Relaxed point defects in MnCo10B3 (Fm-3m)

Each is one defect in a periodic cell, named by the atoms that it adds and removes. Nearby atoms may have rearranged, and its site needn't be the most stable one. Unless it was free, the lattice is the bulk crystal's, which may come from another functional.

One interstitial Se atom (B24Co80Mn8Se, net moment 137.5 μB), relaxed in r2SCAN with the lattice free:
113
Lattice="0 10.3961 0 -10.3961 0 0 0 0 10.3961" pbc="T T T"
Co -6.429 1.209 1.225
Co -3.966 1.209 1.225
Co -9.177 3.958 1.225
Co -1.217 3.958 1.225
Co -9.177 6.42 1.225
Co -1.217 6.42 1.225
Co -6.429 9.169 1.225
Co -3.966 9.169 1.225
Co 0.001 1.737 1.749
Co 0.001 8.641 1.749
Co -8.65 10.387 1.749
Co -1.745 10.387 1.749
Co -5.197 3.374 1.809
Co -7.013 5.189 1.809
Co -3.382 5.189 1.809
Co -5.197 7.004 1.809
B 0.001 5.189 2.285
B -5.197 10.387 2.285
Mn -7.78 2.607 2.576
Mn -2.615 2.607 2.576
Mn -7.78 7.772 2.576
Mn -2.615 7.772 2.576
B -5.197 5.189 2.933
B 0.001 10.387 2.92
Co 0.001 3.433 3.446
Co 0.001 6.945 3.446
Co -6.953 10.387 3.446
Co -3.441 10.387 3.446
Co -5.197 1.72 3.463
Co -8.667 5.189 3.463
Co -1.728 5.189 3.463
Co -5.197 8.658 3.463
Co -9.158 1.228 3.954
Co -1.236 1.228 3.954
Co -6.429 3.958 3.973
Co -3.966 3.958 3.973
Co -6.429 6.42 3.973
Co -3.966 6.42 3.973
Co -9.158 9.15 3.954
Co -1.236 9.15 3.954
Co -6.953 1.737 5.191
Co -3.441 1.737 5.191
B 0.001 2.262 5.191
B -5.197 2.898 5.191
Co -8.65 3.433 5.191
Co -1.745 3.433 5.191
B -7.489 5.189 5.191
B -2.906 5.189 5.191
Co -8.65 6.945 5.191
Co -1.745 6.945 5.191
B -5.197 7.481 5.191
B 0.001 8.116 5.191
Co -6.953 8.641 5.191
Co -3.441 8.641 5.191
B -8.124 10.387 5.191
B -2.27 10.387 5.191
Co -9.158 1.228 6.428
Co -1.236 1.228 6.428
Co -6.429 3.958 6.409
Co -3.966 3.958 6.409
Co -6.429 6.42 6.409
Co -3.966 6.42 6.409
Co -9.158 9.15 6.428
Co -1.236 9.15 6.428
Co -5.197 1.72 6.92
Co 0.001 3.433 6.937
Co -8.667 5.189 6.92
Co -1.728 5.189 6.92
Co 0.001 6.945 6.937
Co -5.197 8.658 6.92
Co -6.953 10.387 6.937
Co -3.441 10.387 6.937
B -5.197 5.189 7.45
B 0.001 10.387 7.462
Mn -7.78 2.607 7.807
Mn -2.615 2.607 7.807
Mn -7.78 7.772 7.807
Mn -2.615 7.772 7.807
B 0.001 5.189 8.098
B -5.197 10.387 8.098
Co 0.001 1.737 8.633
Co -5.197 3.374 8.574
Co -7.013 5.189 8.574
Co -3.382 5.189 8.574
Co -5.197 7.004 8.574
Co 0.001 8.641 8.633
Co -8.65 10.387 8.633
Co -1.745 10.387 8.633
Co -6.429 1.209 9.158
Co -3.966 1.209 9.158
Co -9.177 3.958 9.158
Co -1.217 3.958 9.158
Co -9.177 6.42 9.158
Co -1.217 6.42 9.158
Co -6.429 9.169 9.158
Co -3.966 9.169 9.158
Co -8.667 1.72 10.389
Co -1.728 1.72 10.389
B -5.197 2.25 10.389
B 0.001 2.898 10.389
Co -7.013 3.374 10.389
Co -3.382 3.374 10.389
B -8.137 5.189 10.389
Se -5.197 5.189 10.389
B -2.258 5.189 10.389
Co -7.013 7.004 10.389
Co -3.382 7.004 10.389
B 0.001 7.481 10.389
B -5.197 8.129 10.389
Co -8.667 8.658 10.389
Co -1.728 8.658 10.389
B -7.489 10.387 10.389
B -2.906 10.387 10.389
